Relaxed point defects in Sc4Ag3Zn3 (P4/mmm)

Each is one defect in a periodic cell, named by the atoms that it adds and removes. Nearby atoms may have rearranged, and its site needn't be the most stable one. Unless it was free, the lattice is the bulk crystal's, which may come from another functional.

One Zn vacancy (Ag24Sc32Zn23), relaxed in r2SCAN:
79
Lattice="6.7612 6.7612 0 -6.7612 6.7612 0 0 0 16.1397" pbc="T T T"
Zn -1.69 1.69 0.012
Zn -5.071 5.071 0.012
Zn -1.69 5.071 0.036
Zn 1.69 5.07 0.012
Zn 5.071 5.071 0.036
Zn -1.691 8.452 0.012
Sc 0.003 6.764 1.632
Sc 3.377 6.764 1.632
Sc 0.003 10.139 1.632
Sc 3.377 10.139 1.632
Sc 0.034 0.034 1.661
Sc 0.034 3.346 1.661
Sc 3.346 3.346 1.661
Sc -3.415 6.796 1.661
Zn -1.69 5.071 3.234
Zn 1.69 5.079 3.247
Zn 5.071 5.071 3.234
Zn -1.683 8.452 3.247
Zn 1.69 8.452 3.247
Zn 5.063 8.452 3.247
Zn 1.69 11.824 3.247
Sc 0.033 0.033 4.859
Sc 0.033 3.347 4.859
Sc 3.347 3.347 4.859
Sc -3.377 3.384 4.892
Sc -3.414 6.795 4.859
Sc -0.003 6.758 4.892
Sc 3.384 6.758 4.892
Sc -0.003 10.145 4.892
Ag -1.686 1.69 6.531
Ag -5.071 5.075 6.531
Ag -1.69 5.071 6.505
Ag 1.69 5.067 6.531
Ag 5.071 5.071 6.505
Ag -1.695 8.452 6.531
Ag 1.69 8.452 6.54
Ag 1.69 1.69 6.576
Ag -3.375 3.386 8.066
Ag -0.017 3.397 8.068
Ag 3.397 3.397 8.068
Ag -3.364 6.744 8.068
Ag 6.744 6.744 8.068
Ag -0.006 6.755 8.066
Ag 3.386 6.755 8.066
Ag -0.006 10.148 8.066
Ag -1.689 1.69 9.596
Ag 1.69 1.69 9.582
Ag -5.071 5.073 9.596
Ag -1.69 5.071 9.616
Ag 1.69 5.069 9.596
Ag 5.071 5.071 9.616
Ag -1.692 8.452 9.596
Ag 1.69 8.452 9.591
Sc 0.012 0.012 11.248
Sc 0.012 3.369 11.248
Sc 3.369 3.369 11.248
Sc -3.392 6.773 11.248
Sc 0.001 6.762 11.25
Sc 3.38 6.762 11.25
Sc 0.001 10.141 11.25
Sc 3.38 10.141 11.25
Zn -1.685 1.69 12.898
Zn -5.071 5.077 12.898
Zn -1.69 5.071 12.884
Zn 1.69 5.065 12.898
Zn 5.071 5.071 12.884
Zn -1.696 8.452 12.898
Zn 1.69 8.452 12.9
Zn 1.69 1.69 12.955
Sc -3.38 3.381 14.508
Sc -0.017 3.398 14.515
Sc 3.398 3.398 14.515
Sc -3.363 6.744 14.515
Sc 6.744 6.744 14.515
Sc 0 6.761 14.508
Sc 3.381 6.761 14.508
Sc 0 10.142 14.508
Zn 1.69 1.69 16.06
Zn 1.69 8.452 16.136
